Relaxed structures from a DFT study of SiMe3(NHSiMe3) adsorbed on fluorinated wurtzite ZnO(10-10), with 11.9 F per nm²

They can include metastable forms and reference structures, such as a clean host or a free molecule. Learned potentials proposed many of the starting structures, and made any amorphous part.

A slab (C6F48H19NO72Si2Zn96), relaxed in r2SCAN+rVV10 with the first 108 atoms held:
244
Lattice="13.9097 0 0 -5.8234 14.46 0 0 0 37" pbc="T T F"
F 13.657 0.016 5
F 5.731 2.426 5
F 11.716 4.836 5
F 3.79 7.246 5
F 9.775 9.656 5
F 1.849 12.066 5
F 2.727 1.533 5.566
F 8.711 3.943 5.566
F 0.785 6.353 5.566
F 6.77 8.763 5.566
F -1.156 11.173 5.566
F 4.829 13.583 5.566
Zn 1.245 0.408 6.164
Zn 7.229 2.818 6.164
Zn -0.696 5.228 6.164
Zn 5.288 7.638 6.164
Zn -2.637 10.048 6.164
Zn 3.347 12.458 6.164
Zn 4.421 1.987 6.353
Zn 10.405 4.397 6.353
Zn 2.48 6.807 6.353
Zn 8.464 9.217 6.353
Zn 0.539 11.627 6.353
Zn 6.523 14.037 6.353
O 8.132 1.248 6.753
O 0.207 3.658 6.753
O 6.191 6.068 6.753
O -1.734 8.478 6.753
O 4.25 10.888 6.753
O -3.675 13.298 6.753
F 5.126 0.111 6.923
F 11.11 2.521 6.923
F 3.185 4.931 6.923
F 9.169 7.341 6.923
F 1.244 9.751 6.923
F 7.228 12.161 6.923
Zn 7.046 0.009 7.645
O 13.606 0.582 7.563
Zn -0.88 2.418 7.645
O 5.681 2.992 7.563
Zn 5.105 4.829 7.645
O 11.665 5.402 7.563
Zn -2.821 7.239 7.645
O 3.74 7.812 7.563
Zn 3.163 9.649 7.645
O 9.724 10.222 7.563
Zn -4.762 12.059 7.645
O 1.798 12.632 7.563
Zn 9.713 1.339 7.679
Zn 1.788 3.749 7.679
Zn 7.772 6.159 7.679
Zn -0.153 8.569 7.679
Zn 5.831 10.979 7.679
Zn -2.094 13.389 7.679
F 2.922 2.118 7.988
F 8.906 4.528 7.988
F 0.981 6.938 7.988
F 6.965 9.348 7.988
F -0.961 11.758 7.988
F 5.024 14.168 7.988
Zn 13.888 0.024 9.412
Zn 5.962 2.434 9.412
Zn 11.947 4.844 9.412
Zn 4.021 7.254 9.412
Zn 10.005 9.664 9.412
Zn 2.08 12.074 9.412
O 6.696 0.603 9.505
O 12.681 3.013 9.505
O 4.755 5.423 9.505
O 10.739 7.833 9.505
O 2.814 10.243 9.505
O 8.798 12.653 9.505
O 9.691 1.833 9.573
O 1.766 4.242 9.573
O 7.75 6.652 9.573
O -0.175 9.062 9.573
O 5.809 11.473 9.573
O -2.116 13.883 9.573
Zn 3 1.22 9.766
Zn 8.985 3.63 9.766
Zn 1.059 6.04 9.766
Zn 7.043 8.45 9.766
Zn -0.882 10.86 9.766
Zn 5.102 13.27 9.766
Zn 8.406 0.615 10.447
Zn 11.454 1.827 10.44
Zn 0.481 3.025 10.447
Zn 3.529 4.237 10.44
Zn 6.465 5.435 10.447
Zn 9.513 6.647 10.44
Zn -1.46 7.845 10.447
Zn 1.588 9.057 10.44
Zn 4.524 10.255 10.447
Zn 7.572 11.467 10.44
Zn -3.401 12.665 10.447
Zn -0.353 13.877 10.44
O 12.227 0.025 10.519
O 1.209 1.193 10.48
O 4.302 2.435 10.519
O 7.193 3.603 10.48
O 10.286 4.845 10.519
O -0.732 6.013 10.48
O 2.361 7.255 10.519
O 5.252 8.423 10.48
O 8.345 9.665 10.519
O -2.673 10.833 10.48
O 0.42 12.075 10.519
O 3.311 13.243 10.48
O 5.254 0.016 12.307
Zn 1.427 0.609 12.35
O 8.134 1.165 12.315
O 11.194 2.402 12.284
Zn 7.43 3.002 12.344
O 3.335 4.824 12.314
O 6.237 6.009 12.337
O 9.326 7.241 12.315
Zn 5.484 7.832 12.346
O -1.7 8.413 12.345
O 1.395 9.647 12.312
Zn -2.449 10.238 12.346
O 4.279 10.828 12.339
O 7.378 12.08 12.302
Zn 3.535 12.661 12.347
O -3.651 13.245 12.332
Zn 4.521 1.836 12.384
O 0.219 3.577 12.361
Zn 10.525 4.245 12.383
Zn -0.521 5.421 12.351
Zn 2.596 6.646 12.373
Zn 8.582 9.054 12.375
Zn 0.649 11.464 12.373
Zn 6.64 13.9 12.387
Zn 6.081 10.851 13.03
Zn 9.92 1.206 13.087
Zn 2.015 3.632 13.077
Zn 8.03 6.017 13.065
Zn 0.093 8.43 13.061
Zn -1.859 13.255 13.056
O 2.725 1.821 13.249
O 8.735 4.213 13.222
O 0.808 6.625 13.207
O 6.79 9.049 13.207
O -1.139 11.454 13.209
O 4.851 13.867 13.217
O 5.746 3.01 13.326
O -2.186 5.428 13.34
O 3.8 7.834 13.327
O 9.778 10.252 13.327
O 1.853 12.647 13.332
Zn 6.922 0.013 13.4
O -0.232 0.617 13.38
Zn 12.854 2.414 13.399
Zn 5.013 4.835 13.395
Zn 10.985 7.241 13.431
Zn 3.055 9.659 13.412
Zn 9.033 12.079 13.406
F 7.916 6.918 14.844
F -0.003 9.327 14.847
F 5.989 11.695 14.829
F 9.345 1.806 14.877
F 2.012 4.527 14.866
F -1.99 14.085 14.857
Zn 2.764 1.33 15.12
O 12.118 2.892 15.091
Zn 8.795 3.722 15.116
Zn 0.834 6.122 15.099
Zn 6.813 8.585 15.104
Zn -1.116 10.993 15.106
Zn 4.871 13.352 15.098
Zn 0.115 0.06 15.236
O 6.63 0.56 15.245
Zn 6.145 2.419 15.176
Zn -1.839 4.755 15.224
O 4.79 5.436 15.238
Zn 4.157 7.258 15.181
Zn -3.776 9.688 15.19
Zn 2.205 12.056 15.186
O 8.765 12.654 15.241
O 10.701 7.848 15.27
O 2.779 10.212 15.264
F 4.2 2.504 15.827
F 10.1 4.973 15.898
F 2.226 7.312 15.884
F 8.205 9.762 15.888
F 0.291 12.137 15.91
F 6.309 14.424 15.942
O -0.762 6.06 16.004
O 7.206 3.677 16.067
O 5.251 8.495 16.068
O -2.684 10.936 16.061
O 3.315 13.276 16.07
O 1.361 1.024 16.287
Zn 3.591 4.397 16.404
Zn 7.51 11.65 16.442
Zn 8.284 0.459 16.549
Zn 11.478 1.87 16.531
Zn 9.46 6.832 16.471
Zn 1.533 9.193 16.456
Zn -0.371 14.03 16.487
Zn 6.35 5.277 16.621
Zn -1.643 7.632 16.612
Zn 4.343 10.067 16.645
Zn -3.576 12.542 16.588
F 9.811 1.458 17.338
F 2.053 3.801 17.338
F 7.778 6.415 17.299
F -0.135 8.691 17.275
F 5.831 11.18 17.268
F -2.033 13.549 17.313
Zn 0.951 2.182 17.724
F 6.809 0.063 17.795
F 12.894 2.052 17.822
F 4.86 4.889 17.817
F 10.806 7.218 17.826
F 2.852 9.625 17.818
F 8.835 12.113 17.789
H 3.74 1.575 18.078
H -0.071 4.939 18.176
C 3.995 1.812 19.114
H -4.242 13.873 19.05
H 4.256 2.872 19.164
H -1.345 4.249 19.192
C -0.41 4.815 19.207
H 2.924 5.018 19.347
H 4.886 1.23 19.362
H -0.638 5.813 19.593
N 1.151 2.316 19.729
H 0.322 1.787 20.011
C -3.764 14.043 20.017
H -2.908 13.367 20.072
Si 2.593 1.347 20.238
Si 0.857 4.015 20.307
C 2.451 4.968 20.326
H 2.228 5.993 20.636
H -4.478 13.738 20.787
H 3.182 4.572 21.032
C 3.025 1.642 22.028
H -0.75 3.244 22.04
C 0.15 3.865 22.028
H 3.319 2.668 22.247
H 3.87 0.999 22.287
H -0.139 4.854 22.393
H 2.199 1.373 22.69
H 0.862 3.446 22.74
